Relaxed structures: Bi2Te2Se on MoTeS

In the stack, the two sheets are strained by up to about 3% to share a cell.

The stack (Bi8Mo7S7Se4Te15), relaxed in r2SCAN+rVV10:
41
Lattice="8.7254 0 0 -4.3627 7.5564 0 0 0 28.0618" pbc="T T F"
Te 3.737 0.718 6.981
Te 0.626 1.802 6.975
Te 6.233 2.881 6.98
Te 3.116 3.958 6.982
Te -0.001 5.039 6.982
Te -3.113 6.111 6.978
Te 2.488 7.196 6.973
Mo 5.608 1.085 8.89
Mo 2.495 2.157 8.895
Mo -0.621 3.239 8.893
Mo 4.984 4.317 8.897
Mo 1.867 5.396 8.894
Mo -1.247 6.477 8.899
Mo 4.362 7.554 8.879
S 3.744 0.721 10.388
S 0.624 1.788 10.366
S 6.24 2.882 10.383
S 3.111 3.957 10.389
S 0.001 5.037 10.391
S -3.125 6.118 10.377
S 2.493 7.204 10.359
Te 0.302 2.705 13.866
Te 4.666 2.688 13.852
Te 2.491 6.447 13.872
Te -1.858 6.472 13.856
Bi 0.313 0.169 15.598
Bi 4.667 0.171 15.596
Bi -1.871 3.949 15.594
Bi 2.493 3.948 15.602
Se 2.493 1.421 17.443
Se 6.861 1.433 17.442
Se 0.308 5.209 17.444
Se 4.671 5.214 17.443
Bi 0.307 2.688 19.278
Bi 4.673 2.688 19.281
Bi -1.871 6.469 19.276
Bi 2.493 6.466 19.278
Te 0.31 0.17 21.011
Te 4.673 0.171 21.011
Te -1.871 3.946 21.01
Te 2.493 3.949 21.01
